Relaxed point defects in Mg3HgO4 (Pmn21)

Each is one defect in a periodic cell, named by the atoms that it adds and removes. Nearby atoms may have rearranged, and its site needn't be the most stable one. Unless it was free, the lattice is the bulk crystal's, which may come from another functional.

Sc in place of one Mg atom (Hg8Mg23O32Sc, charge +1), loosely relaxed in r2SCAN:
64
Lattice="6.7101 5.8026 -5.3711 6.7101 -5.8026 -5.3711 -6.7101 5.8026 -5.3711" pbc="T T T"
O 4.843 3.767 -14.171
O 8.56 3.761 -14.171
Hg 6.711 4.833 -13.456
Mg 3.372 4.788 -13.399
O 1.509 2.042 -11.455
O 5.188 2.04 -11.48
O 8.205 2.019 -11.484
O 1.504 7.838 -11.483
O 3.346 4.597 -11.448
O 6.705 4.866 -11.142
Hg 3.356 0.945 -10.754
Mg 6.686 1.044 -10.751
Mg 8.368 3.846 -10.761
Hg 3.352 6.772 -10.76
Mg 1.667 9.656 -10.756
Mg 0.008 1.014 -10.741
Hg 10.078 1.062 -10.731
Mg 1.679 3.85 -10.716
Mg 5.036 3.855 -10.75
O 4.868 -2.038 -8.799
O 8.558 -2.036 -8.774
O -0.003 1.204 -8.78
O 6.715 1.2 -8.789
O -1.865 3.755 -8.792
O 4.87 3.768 -8.793
O 8.559 3.759 -8.807
O -0.007 7.025 -8.784
O 1.853 3.765 -8.739
O 3.365 0.911 -8.435
O 10.064 0.911 -8.447
O 3.361 6.731 -8.444
Hg -0.033 4.866 -8.176
Mg 3.349 -1.031 -8.073
Mg -1.683 1.939 -8.056
Mg 1.691 1.915 -8.088
Mg 8.397 1.949 -8.066
Mg 5.026 1.952 -8.072
Mg 3.382 4.8 -8.09
Hg 6.725 4.85 -8.08
Mg 1.689 7.749 -8.071
Mg -1.695 7.758 -8.063
Hg 6.628 -0.912 -8.01
O 5.223 -3.775 -6.119
O 3.354 -1.235 -6.11
O -1.491 2.037 -6.102
O 1.515 1.998 -6.104
O 5.205 2.041 -6.111
O -3.369 4.598 -6.107
O 3.383 4.616 -6.107
O -0.037 4.897 -5.774
O 6.719 4.887 -5.766
O 6.714 -0.921 -5.734
Mg 5.04 -1.966 -5.38
Hg 3.445 0.878 -5.369
Mg -0.018 0.983 -5.375
Mg 6.717 1.034 -5.377
Mg -1.71 3.849 -5.387
Sc 1.665 3.861 -5.396
Mg 5.076 3.859 -5.377
O 0.015 1.219 -3.424
O 3.349 0.919 -3.082
Mg 3.34 -1.026 -2.694
Mg -1.675 1.941 -2.707
Mg 1.684 1.926 -2.661

One interstitial O atom (Hg8Mg24O33, charge -1, atomic moments summing to 0.9 μB), loosely relaxed in r2SCAN:
65
Lattice="6.7101 5.8026 -5.3711 6.7101 -5.8026 -5.3711 -6.7101 5.8026 -5.3711" pbc="T T T"
O 4.831 3.773 -14.097
Hg 6.739 4.875 -13.478
O 1.513 2.121 -11.583
O 5.182 2.006 -11.47
O 8.222 1.955 -11.388
O 3.356 4.636 -11.435
O 1.493 7.948 -11.426
O 6.706 4.856 -11.132
Mg 8.365 3.814 -10.764
Mg 1.665 3.868 -10.774
Hg 3.482 1.046 -10.696
Mg 6.71 0.975 -10.693
Hg 10.179 0.957 -10.736
Mg 5.037 3.875 -10.745
Hg 3.27 6.816 -10.701
Mg 0.052 6.854 -10.66
Mg 0.18 0.994 -10.646
Mg 1.699 9.854 -10.638
O 1.94 0.17 -9.621
O 4.783 -2.026 -8.788
O 8.54 -1.995 -8.819
O 1.864 3.663 -8.817
O -1.894 3.772 -8.835
O 4.899 3.769 -8.791
O 8.533 3.79 -8.808
O -0.197 1.244 -8.685
O 6.734 1.205 -8.742
O -0.01 6.903 -8.695
O 1.77 9.369 -8.683
O 9.99 0.927 -8.418
O 3.366 6.654 -8.393
Mg 3.212 -0.987 -8.137
Hg 6.653 -0.99 -8.066
Mg 1.677 1.773 -8.15
Hg 0.004 4.696 -8.07
Mg 3.354 4.703 -8.055
Mg -1.697 7.727 -8.102
Mg 10.031 -1.003 -8.03
O 3.567 0.992 -7.967
Mg -1.816 1.99 -8.006
Mg 8.381 2.001 -8.02
Hg 6.735 4.93 -8.038
Mg 1.671 7.609 -7.959
Mg 5.182 2.048 -7.923
O 1.47 2.01 -6.15
O -3.304 4.572 -6.184
O 5.295 -3.798 -6.094
O 3.33 -1.278 -6.135
O -1.56 2.021 -6.062
O 3.33 4.574 -6.09
O 5.278 2.09 -5.962
O 6.626 4.883 -5.79
O 6.709 -0.881 -5.748
O -0.019 4.856 -5.749
Hg 3.382 0.926 -5.52
Mg 5.044 -1.961 -5.413
Mg -0.029 1.002 -5.422
Mg -1.696 3.845 -5.376
Mg 1.649 3.821 -5.403
Mg 5.005 3.894 -5.307
O -0.02 1.246 -3.47
O 3.343 0.939 -3.189
Mg 1.677 1.973 -2.761
Mg 3.335 -0.99 -2.735
Mg -1.693 1.945 -2.681

One interstitial Mg atom (Hg8Mg25O32, charge +2), relaxed in r2SCAN:
65
Lattice="6.7101 5.8026 -5.3711 6.7101 -5.8026 -5.3711 -6.7101 5.8026 -5.3711" pbc="T T T"
O 4.821 3.871 -14.17
O 8.609 3.871 -14.17
Hg 6.715 4.822 -13.439
O 5.244 2.02 -11.526
O 8.184 2.019 -11.526
O 1.546 7.891 -11.544
O 1.515 2.026 -11.41
O 3.324 4.585 -11.416
O 6.714 4.857 -11.142
Hg 3.411 0.931 -10.854
Hg 10.018 0.932 -10.853
Mg 6.714 0.919 -10.823
Mg 5.046 3.836 -10.764
Mg 8.382 3.836 -10.763
Hg 3.312 6.755 -10.765
Mg 1.672 9.698 -10.76
Mg 0.004 1.029 -10.68
Mg 1.643 3.841 -10.679
O 6.715 1.139 -8.854
O 0.006 7.377 -8.946
O 4.899 -2.109 -8.766
O 8.531 -2.11 -8.763
O 4.817 3.758 -8.816
O 8.611 3.759 -8.816
O 0.004 1.332 -8.678
O -1.639 3.728 -8.642
O 1.646 3.729 -8.64
O 3.509 0.832 -8.507
O 9.92 0.831 -8.509
O 3.338 6.711 -8.469
Hg -0.005 5.38 -8.386
Mg -1.896 1.77 -8.181
Mg 1.903 1.772 -8.182
Mg 5.074 1.945 -8.13
Mg 8.357 1.946 -8.13
Mg -3.295 4.748 -8.066
Mg 3.302 4.748 -8.066
Hg 6.714 4.782 -8.067
Mg -1.734 7.867 -8.096
Mg 1.745 7.867 -8.096
Mg 3.445 -1.054 -8.018
Mg 9.986 -1.054 -8.018
Hg 6.715 -0.984 -8.044
Mg 0.006 3.041 -7.306
O -1.424 2.06 -6.23
O 1.434 2.062 -6.228
O 5.171 2.088 -6.172
O -3.348 4.583 -6.112
O 3.357 4.583 -6.113
O 5.204 -3.777 -6.04
O 3.392 -1.216 -6.045
O 0.006 4.701 -5.998
O 6.713 -0.862 -5.689
O 6.714 4.911 -5.741
Mg 6.714 1.124 -5.519
Hg 3.406 0.952 -5.393
Mg 5.046 3.895 -5.389
Mg 5.073 -1.963 -5.31
Mg 0.005 0.959 -5.342
Mg -1.737 3.828 -5.331
Mg 1.749 3.83 -5.327
O 0.005 1.156 -3.396
O 3.382 0.908 -3.099
Mg -1.662 1.886 -2.644
Mg 1.671 1.886 -2.642

One interstitial Hg atom (Hg9Mg24O32, charge +2), loosely relaxed in r2SCAN:
65
Lattice="6.7101 5.8026 -5.3711 6.7101 -5.8026 -5.3711 -6.7101 5.8026 -5.3711" pbc="T T T"
O 8.555 3.807 -14.175
O 4.834 3.878 -14.183
Mg 3.332 4.812 -13.374
Hg 6.716 4.875 -13.419
O 5.359 2.089 -11.575
O 8.274 2.04 -11.522
O 1.374 2.132 -11.495
O 1.494 7.846 -11.472
O 3.311 4.569 -11.425
O 6.678 4.844 -11.124
Mg 8.337 3.835 -10.781
Mg 1.558 4.017 -10.767
Hg 3.335 6.77 -10.763
Hg 10.039 0.911 -10.718
Mg 6.864 1.046 -10.702
Mg 5.007 3.866 -10.743
Mg 1.629 9.652 -10.75
Hg 2.534 1.515 -9.955
O 4.81 -2.066 -8.784
O 0.007 1.243 -8.788
O 6.674 1.208 -8.768
O -1.846 3.738 -8.809
O 1.762 3.732 -8.772
O 4.778 3.711 -8.806
O 8.455 3.715 -8.837
O 0.015 7.04 -8.811
O 8.538 -2.005 -8.696
O 3.329 6.696 -8.475
O 10.026 0.928 -8.425
O 3.29 0.958 -8.174
Mg -1.649 7.87 -8.229
Hg 6.644 -0.965 -8.078
Mg -1.727 1.923 -8.073
Mg 3.297 4.769 -8.076
Hg 6.631 4.789 -8.064
Hg -0.083 4.925 -8.099
Mg 1.701 7.767 -8.098
Mg 3.336 -1.056 -7.995
Mg 8.363 1.933 -8.043
Mg 5.047 1.97 -7.984
Mg 1.412 2.096 -7.701
O -3.321 4.345 -6.219
O 5.109 -3.748 -6.098
O -1.449 1.908 -6.133
O 3.303 4.578 -6.117
Hg -2.396 6.147 -6.144
O 3.316 -1.183 -6.036
O 5.196 2.097 -6.04
O 6.612 -0.854 -5.769
O 1.452 2.048 -5.81
O 6.705 4.915 -5.763
O -0.022 4.879 -5.736
Mg 6.562 -4.774 -5.401
Mg 5.008 -1.943 -5.387
Hg 3.393 0.961 -5.407
Mg 6.699 1.057 -5.388
Mg 5.012 3.93 -5.387
Mg -1.593 3.646 -5.334
Mg 1.674 3.904 -5.258
Mg -0.033 0.924 -5.242
O -0.042 1.172 -3.308
O 3.374 0.902 -3.03
Mg 3.274 -1.122 -2.88
Mg -1.742 1.917 -2.661
Mg 1.671 1.944 -2.72

O in place of one Mg atom (Hg8Mg23O33, charge +2, atomic moments summing to 1.8 μB), loosely relaxed in r2SCAN:
64
Lattice="6.7101 5.8026 -5.3711 6.7101 -5.8026 -5.3711 -6.7101 5.8026 -5.3711" pbc="T T T"
O 4.842 3.775 -14.144
O 8.559 3.775 -14.145
Hg 6.701 4.873 -13.587
Mg 3.331 4.774 -13.407
O 5.17 2.039 -11.465
O 8.231 2.038 -11.464
O 1.179 2.118 -11.52
O 3.311 4.547 -11.455
O 1.528 7.806 -11.468
O 6.701 4.854 -11.199
Mg 5.023 3.86 -10.755
Mg 8.379 3.859 -10.755
Hg 3.492 0.856 -10.687
Hg 9.906 0.852 -10.687
Mg 6.7 1.039 -10.742
Mg 1.615 3.966 -10.689
Hg 3.344 6.708 -10.73
Mg -0.008 6.864 -10.72
Mg 1.739 9.594 -10.726
O 4.866 -2.031 -8.772
O 8.536 -2.03 -8.773
O 6.701 1.243 -8.787
O -1.855 3.786 -8.772
O 1.838 3.786 -8.774
O 4.845 3.781 -8.785
O 8.558 3.781 -8.785
O -0.008 7.039 -8.758
O 3.345 0.92 -8.452
O 10.056 0.921 -8.454
O -0.008 1.241 -8.499
O 3.373 6.742 -8.388
Hg 6.7 -0.903 -8.068
Mg 5.021 1.958 -8.051
Mg 8.38 1.957 -8.052
Mg 3.346 4.8 -8.051
Hg 6.701 4.85 -8.143
Mg -1.704 7.757 -8.054
Mg 1.687 7.758 -8.053
Mg 3.361 -1.029 -8.037
Mg -1.756 1.992 -8.02
Mg 1.738 1.993 -8.018
Hg -0.009 4.891 -8.031
O 5.515 -3.685 -6.146
O 3.381 -1.258 -6.085
O -1.551 2.028 -6.067
O 1.531 2.027 -6.066
O 5.163 2.002 -6.096
O -3.35 4.596 -6.092
O 3.33 4.595 -6.093
O 6.699 4.569 -5.89
O 6.703 -4.321 -5.653
O 6.701 -0.855 -5.747
O -0.01 4.898 -5.735
Mg -0.01 0.995 -5.459
Hg 3.348 0.903 -5.36
Mg -1.659 3.848 -5.36
Mg 1.639 3.848 -5.36
Mg 4.95 3.79 -5.354
Mg 5.077 -1.837 -5.317
O -0.009 1.159 -3.491
O 3.32 0.94 -3.019
Mg -1.653 1.932 -2.811
Mg 1.635 1.932 -2.814
Mg 3.346 -1.001 -2.679

O in place of one Mg atom (Hg8Mg23O33, charge -2), loosely relaxed in r2SCAN:
64
Lattice="6.7101 5.8026 -5.3711 6.7101 -5.8026 -5.3711 -6.7101 5.8026 -5.3711" pbc="T T T"
O 4.814 3.754 -14.167
O 8.539 3.779 -14.106
Mg 3.368 4.792 -13.369
Hg 6.665 4.847 -13.387
O 5.156 2.119 -11.502
O 8.153 2.114 -11.474
O 1.52 1.825 -11.371
O 3.449 4.671 -11.401
O 1.451 7.818 -11.446
Mg 1.655 3.808 -11.088
O 6.678 4.864 -11.079
Hg 3.448 0.849 -10.787
Mg 6.642 1.103 -10.771
Mg 5.036 3.866 -10.686
Mg 8.38 3.932 -10.732
Mg -0.008 6.745 -10.678
Hg 3.296 6.771 -10.724
Mg 1.656 9.61 -10.692
Hg 10.003 1.285 -10.628
O 1.829 3.75 -9.005
O 4.777 -2.072 -8.813
O -0.076 1.158 -8.805
O 6.684 1.249 -8.808
O -1.821 3.747 -8.774
O 4.854 3.735 -8.755
O 8.543 3.754 -8.782
O -0.018 6.984 -8.74
O 3.383 0.893 -8.483
O 3.284 6.734 -8.456
O 10.03 0.933 -8.394
Hg 6.667 -0.964 -8.286
Mg 1.676 1.92 -8.213
Mg 3.306 4.749 -8.09
Mg -1.703 7.722 -8.076
Mg 1.632 7.749 -8.056
O 8.485 -2.049 -7.978
Mg 3.342 -1.019 -7.993
Mg 5.005 1.927 -8.017
Mg -1.691 1.958 -8.036
Mg 8.348 1.952 -8.019
Hg 6.683 4.815 -7.988
Hg 0.262 4.657 -7.829
O 1.412 1.721 -6.323
O 4.08 5.239 -6.265
O 3.105 4.046 -6.201
O 5.24 -3.714 -6.112
O -1.542 2.009 -6.086
O 5.235 1.968 -6.067
O -3.442 4.509 -6.139
O 3.371 -1.204 -6.048
O -0.418 5.094 -5.875
O 6.699 -0.915 -5.823
O 6.751 4.806 -5.707
Mg 6.639 -4.86 -5.369
Mg -0.042 1.008 -5.355
Hg 3.225 1.175 -5.406
Mg -1.764 3.818 -5.399
Mg 5.038 3.793 -5.371
Mg 5.087 -1.895 -5.348
O -0.036 1.179 -3.388
O 3.338 0.893 -3.073
Mg 3.382 -1.051 -2.72
Mg -1.733 1.923 -2.672
Mg 1.652 1.846 -2.599

O in place of one Mg atom (Hg8Mg23O33, charge +1, atomic moments summing to 0.9 μB), loosely relaxed in r2SCAN:
64
Lattice="6.7101 5.8026 -5.3711 6.7101 -5.8026 -5.3711 -6.7101 5.8026 -5.3711" pbc="T T T"
O 4.824 3.754 -14.159
O 8.579 3.754 -14.16
Hg 6.701 4.858 -13.585
Mg 3.34 4.767 -13.413
O 1.187 2.143 -11.551
O 5.169 2.031 -11.47
O 8.231 2.031 -11.47
O 3.314 4.539 -11.459
O 1.535 7.802 -11.464
O 6.7 4.847 -11.185
Hg 3.472 0.86 -10.69
Hg 9.927 0.858 -10.689
Mg 6.7 1.039 -10.74
Mg 5.041 3.862 -10.745
Mg 8.36 3.862 -10.745
Mg 1.618 3.957 -10.688
Hg 3.34 6.706 -10.737
Mg -0.009 6.876 -10.719
Mg 1.698 9.623 -10.741
O 4.868 -2.028 -8.774
O 8.534 -2.027 -8.775
O 6.701 1.231 -8.783
O -1.857 3.784 -8.769
O 1.839 3.784 -8.769
O 4.847 3.77 -8.799
O 8.555 3.77 -8.799
O -0.008 7.028 -8.754
O 10.053 0.918 -8.45
O -0.009 1.236 -8.47
O 3.349 0.918 -8.449
O 3.375 6.732 -8.389
Hg 6.701 -0.909 -8.059
Mg 5.025 1.975 -8.052
Mg 8.377 1.975 -8.053
Mg 3.368 4.784 -8.057
Mg -1.709 7.754 -8.06
Mg 1.691 7.755 -8.06
Mg 3.352 -1.036 -8.042
Mg -1.741 1.979 -8.023
Mg 1.723 1.979 -8.023
Hg -0.009 4.874 -8.033
Hg 6.701 4.9 -7.997
O 5.508 -3.661 -6.179
O 3.377 -1.265 -6.088
O -1.556 2.032 -6.064
O 1.537 2.032 -6.064
O 5.156 1.999 -6.092
O -3.353 4.597 -6.093
O 3.333 4.595 -6.094
O 6.7 4.626 -5.826
O 6.702 -4.298 -5.666
O 6.701 -0.85 -5.736
O -0.01 4.897 -5.734
Mg -0.01 0.977 -5.481
Hg 3.351 0.901 -5.367
Mg -1.665 3.85 -5.361
Mg 1.645 3.849 -5.362
Mg 4.992 3.82 -5.369
Mg 5.074 -1.846 -5.317
O -0.009 1.171 -3.519
O 3.317 0.929 -3.019
Mg -1.649 1.926 -2.823
Mg 1.632 1.926 -2.824
Mg 3.324 -1.018 -2.685

O in place of one Mg atom (Hg8Mg23O33, charge -1, atomic moments summing to 0.9 μB), loosely relaxed in r2SCAN:
64
Lattice="6.7101 5.8026 -5.3711 6.7101 -5.8026 -5.3711 -6.7101 5.8026 -5.3711" pbc="T T T"
O 4.826 3.766 -14.129
O 8.531 3.785 -14.123
Hg 6.699 4.859 -13.352
Mg 3.394 4.803 -13.316
O 5.159 2.128 -11.489
O 8.161 2.092 -11.482
O 1.521 1.847 -11.377
O 1.423 7.835 -11.445
O 3.447 4.696 -11.348
Mg 1.647 3.823 -11.087
O 6.684 4.885 -11.061
Hg 3.45 0.856 -10.784
Mg 6.637 1.103 -10.767
Mg 5.046 3.873 -10.675
Mg 8.368 3.927 -10.74
Mg -0.035 6.74 -10.69
Hg 3.28 6.831 -10.737
Mg 1.648 9.636 -10.708
Hg 10.025 1.424 -10.569
O 1.801 3.745 -9.007
O 4.793 -2.059 -8.812
O -0.07 1.155 -8.8
O 6.675 1.245 -8.805
O -1.825 3.731 -8.79
O 8.55 3.74 -8.792
O -0.023 6.993 -8.753
O 4.852 3.748 -8.732
O 3.375 0.892 -8.482
O 10.034 0.932 -8.396
O 3.297 6.735 -8.432
Hg 6.699 -0.978 -8.319
Mg 1.676 1.915 -8.212
Mg 3.282 4.774 -8.243
Mg -1.699 7.719 -8.06
Mg 1.629 7.752 -8.072
O 8.519 -2.039 -7.995
Mg 3.343 -1.022 -8.01
Mg 5.001 1.921 -8.02
Mg 8.331 1.946 -8.015
Mg -1.676 1.958 -8.024
Hg 6.715 4.831 -8.042
Hg 0.234 4.665 -7.853
O 1.432 1.782 -6.31
O 3.088 3.923 -6.249
O 3.908 5.03 -6.238
O 5.216 -3.768 -6.112
O 3.37 -1.24 -6.064
O -1.538 2.018 -6.079
O 5.193 1.982 -6.066
O -3.441 4.518 -6.14
O -0.398 5.091 -5.874
O 6.691 -0.918 -5.839
O 6.721 4.831 -5.736
Mg 6.668 -4.848 -5.358
Mg 5.098 -1.899 -5.359
Mg -0.021 1.039 -5.351
Hg 3.195 1.074 -5.372
Mg -1.762 3.832 -5.398
Mg 5.161 3.748 -5.278
O -0.025 1.197 -3.38
O 3.35 0.884 -3.067
Mg 3.388 -1.06 -2.721
Mg -1.725 1.941 -2.693
Mg 1.67 1.857 -2.599

O in place of one Hg atom (Hg7Mg24O33, charge +2), loosely relaxed in r2SCAN:
64
Lattice="6.7101 5.8026 -5.3711 6.7101 -5.8026 -5.3711 -6.7101 5.8026 -5.3711" pbc="T T T"
O 4.92 3.708 -14.167
O 8.499 3.68 -14.141
Mg 3.457 4.82 -13.448
Hg 6.707 4.898 -13.419
O 1.488 2.02 -11.49
O 5.197 1.998 -11.473
O 8.18 1.992 -11.483
O 3.41 4.601 -11.508
O 1.517 7.788 -11.397
O 6.729 4.867 -11.104
Mg 1.718 3.846 -10.835
Hg 3.426 6.72 -10.753
Hg 10.052 0.924 -10.745
Hg 3.304 0.979 -10.702
Mg 6.688 1.063 -10.669
Mg 5.051 3.836 -10.747
Mg 8.397 3.823 -10.734
Mg 1.66 9.633 -10.736
O 1.911 3.762 -8.906
O -1.54 4.284 -8.858
O -0.323 6.43 -8.861
O 8.653 -2.032 -8.761
O 0.009 1.227 -8.795
O 8.686 3.749 -8.777
O 4.866 3.766 -8.779
O 4.793 -2.064 -8.686
O 6.73 1.288 -8.688
Hg 6.733 -0.961 -8.351
O 3.33 0.907 -8.419
O 10.151 0.988 -8.433
O 3.363 6.704 -8.441
O -0.42 5.072 -8.295
Mg -1.601 1.992 -8.05
Mg 1.673 2.009 -8.086
Mg 3.331 4.775 -8.07
Hg 6.748 4.837 -8.117
Mg 3.261 -1.028 -8.035
Mg 4.979 1.959 -8.026
Mg 8.464 1.968 -7.993
Mg -3.372 4.891 -8.002
Mg -1.819 7.718 -8.026
Mg 1.742 7.685 -8.029
O 6.768 -0.964 -6.185
O 3.351 -1.219 -6.08
O 5.186 1.998 -6.073
O -1.484 2.094 -6.119
O 1.478 2.059 -6.124
O -3.354 4.59 -6.074
O 3.367 4.589 -6.099
O 5.196 -3.764 -6.041
O 6.719 4.864 -5.789
Mg 5.102 -1.889 -5.589
Mg 6.69 0.916 -5.574
Mg 6.714 -4.803 -5.378
Mg -0.004 1.026 -5.379
Hg 3.288 0.955 -5.403
Mg 1.723 3.83 -5.369
Mg 5.058 3.834 -5.393
Mg -1.734 3.834 -5.294
O -0.008 4.869 -5.178
O -0.029 1.221 -3.417
O 3.266 0.953 -3.089
Mg 1.639 1.951 -2.687
Mg -1.695 1.898 -2.635

O in place of one Hg atom (Hg7Mg24O33, charge -2), loosely relaxed in r2SCAN:
64
Lattice="6.7101 5.8026 -5.3711 6.7101 -5.8026 -5.3711 -6.7101 5.8026 -5.3711" pbc="T T T"
O 4.811 3.767 -14.159
O 8.582 3.762 -14.152
Hg 6.697 4.768 -13.461
Mg 3.332 4.776 -13.403
O 1.498 2.03 -11.47
O 8.22 2.033 -11.481
O 5.162 2.123 -11.462
O 3.33 4.63 -11.45
O 1.485 7.831 -11.536
O 6.714 4.887 -11.133
Hg 3.368 0.938 -10.782
Mg 6.669 1.015 -10.84
Mg 8.392 3.854 -10.764
Hg 3.331 6.8 -10.758
Mg 0.004 1.017 -10.731
Hg 10.092 0.987 -10.747
Mg 1.646 3.86 -10.681
Mg 5.016 3.911 -10.725
Mg -0.004 6.807 -10.732
Mg 1.641 9.616 -10.73
O -1.986 3.651 -8.882
O -0.01 7.224 -8.885
O 8.588 -2.072 -8.774
O 0.001 1.148 -8.769
O 6.688 1.261 -8.845
O 1.943 3.689 -8.814
O 4.877 3.825 -8.771
O 8.541 3.8 -8.804
O 3.366 0.902 -8.459
O 10.051 0.897 -8.441
O 3.361 6.732 -8.448
Mg 3.377 -1.03 -8.096
Hg 6.697 -0.924 -8.08
Mg -1.669 1.969 -8.084
Mg 1.678 1.963 -8.081
Mg 5.009 1.976 -8.108
Mg 8.385 1.96 -8.119
Mg -3.294 4.746 -8.067
Mg 3.299 4.778 -8.069
Hg 6.728 4.856 -8.054
Mg -1.653 7.719 -8.061
Mg 1.645 7.712 -8.083
O -0.526 5.185 -6.591
O 5.233 -3.782 -6.154
O 5.201 2.027 -6.153
O 3.37 -1.237 -6.143
O -1.494 2.027 -6.114
O 1.559 1.973 -6.101
O -3.429 4.574 -6.095
O 3.416 4.602 -6.096
O 6.707 -0.922 -5.831
O 6.709 4.876 -5.729
Mg -1.656 3.895 -5.484
Mg 5.065 -1.965 -5.357
Hg 3.427 0.881 -5.362
Mg 0.015 1.023 -5.391
Mg 1.822 3.755 -5.37
Mg 5.066 3.823 -5.366
O 0.186 4.797 -5.264
O -1.861 3.76 -3.489
O 0.011 1.219 -3.431
O 3.352 0.905 -3.06
Mg 1.688 1.936 -2.674
Mg -1.682 1.963 -2.736

O in place of one Hg atom (Hg7Mg24O33, charge -4), relaxed in r2SCAN:
64
Lattice="6.7101 5.8026 -5.3711 6.7101 -5.8026 -5.3711 -6.7101 5.8026 -5.3711" pbc="T T T"
O 4.774 3.752 -13.988
O 8.643 3.755 -13.988
Hg 6.708 4.716 -13.467
O 1.592 7.772 -11.76
O 1.478 2.003 -11.461
O 3.284 4.644 -11.428
O 5.08 2.098 -11.347
O 8.333 2.096 -11.348
O 6.708 4.883 -11.112
Mg 6.706 0.891 -11.05
Hg 3.358 0.82 -10.839
Hg 10.054 0.822 -10.839
Mg 4.99 3.923 -10.761
Mg 8.425 3.921 -10.762
Mg -0.003 0.987 -10.707
Mg 1.625 3.836 -10.683
Hg 3.252 6.791 -10.675
Mg 1.489 9.389 -10.57
O -0.002 8.124 -9.618
O 6.709 1.281 -8.947
O 8.615 -2.136 -8.763
O -1.938 3.628 -8.815
O 1.936 3.628 -8.816
O 4.851 3.871 -8.812
O 8.567 3.87 -8.814
O -0.003 1.122 -8.748
O 3.33 0.86 -8.499
O 10.086 0.859 -8.501
O 3.301 6.683 -8.405
Mg 4.976 1.964 -8.325
Mg 8.441 1.964 -8.323
Hg 6.707 -0.922 -8.246
Mg -1.682 1.913 -8.06
Mg 1.676 1.913 -8.061
Mg -1.443 7.624 -8.062
Mg 1.435 7.626 -8.064
Mg 3.418 -1.031 -8.006
Mg 10 -1.031 -8.006
Mg -3.266 4.715 -8.015
Mg 3.264 4.715 -8.014
Hg 6.71 4.764 -7.983
O -0.003 6.424 -7.607
O 5.113 1.971 -6.39
O 5.225 -3.801 -6.089
O 3.422 -1.16 -6.057
O -1.529 1.953 -6.081
O 1.523 1.954 -6.082
O -3.455 4.45 -6.032
O 3.449 4.454 -6.031
O 6.707 -0.918 -5.88
Mg 6.707 1.052 -5.68
O 6.706 4.862 -5.717
Mg -1.686 3.785 -5.355
Mg 1.682 3.784 -5.353
Mg 5.081 -1.967 -5.311
Mg -0.003 0.999 -5.343
Hg 3.451 0.988 -5.306
O -0.002 4.734 -5.303
Mg 5.214 3.586 -5.199
O -0.001 1.178 -3.383
O -1.91 3.664 -3.393
O 3.404 0.88 -3.036
Mg -1.711 1.896 -2.658
Mg 1.707 1.898 -2.658

O in place of one Hg atom (Hg7Mg24O33, charge +1, atomic moments summing to 0.9 μB), loosely relaxed in r2SCAN:
64
Lattice="6.7101 5.8026 -5.3711 6.7101 -5.8026 -5.3711 -6.7101 5.8026 -5.3711" pbc="T T T"
O 4.927 3.713 -14.166
O 8.487 3.672 -14.136
Mg 3.435 4.803 -13.455
Hg 6.706 4.893 -13.401
O 1.49 2.025 -11.49
O 5.196 2.011 -11.473
O 8.179 2.002 -11.492
O 3.409 4.597 -11.504
O 1.509 7.793 -11.402
O 6.734 4.875 -11.097
Hg 10.041 0.922 -10.751
Mg 1.703 3.855 -10.801
Hg 3.419 6.721 -10.759
Hg 3.307 0.984 -10.705
Mg 6.689 1.038 -10.69
Mg 5.056 3.839 -10.736
Mg 8.399 3.824 -10.732
Mg 1.662 9.634 -10.729
O 1.939 3.731 -8.884
O -1.586 4.293 -8.853
O 8.652 -2.035 -8.795
O 0.008 1.226 -8.795
O 8.696 3.746 -8.777
O 4.887 3.769 -8.775
O -0.341 6.489 -8.849
O 4.794 -2.077 -8.724
O 6.735 1.291 -8.723
O 3.341 0.891 -8.419
O 10.15 0.982 -8.434
O 3.355 6.697 -8.44
Hg 6.735 -0.964 -8.318
O -0.46 5.11 -8.286
Mg -1.604 1.996 -8.055
Mg 1.682 1.992 -8.078
Mg 3.344 4.762 -8.069
Hg 6.758 4.827 -8.099
Mg 3.283 -1.053 -8.049
Mg 5.002 1.95 -8.043
Mg 8.448 1.956 -8.006
Mg -3.369 4.896 -7.996
Mg -1.822 7.721 -8.024
Mg 1.719 7.669 -8.038
O 3.355 -1.227 -6.087
O 6.775 -0.962 -6.053
O 1.487 2.043 -6.117
O 5.195 2.003 -6.083
O -1.489 2.084 -6.123
O -3.359 4.588 -6.07
O 3.378 4.588 -6.098
O 5.188 -3.761 -6.039
O 6.726 4.87 -5.776
Mg 5.115 -1.88 -5.555
Mg 6.689 0.909 -5.541
Mg 6.714 -4.797 -5.38
Hg 3.305 0.949 -5.399
Mg -0.004 1.03 -5.368
Mg 1.699 3.844 -5.39
Mg 5.065 3.835 -5.389
Mg -1.701 3.852 -5.316
O -0.002 4.875 -5.34
O -0.033 1.212 -3.407
O 3.256 0.959 -3.083
Mg 1.632 1.977 -2.694
Mg -1.702 1.913 -2.642
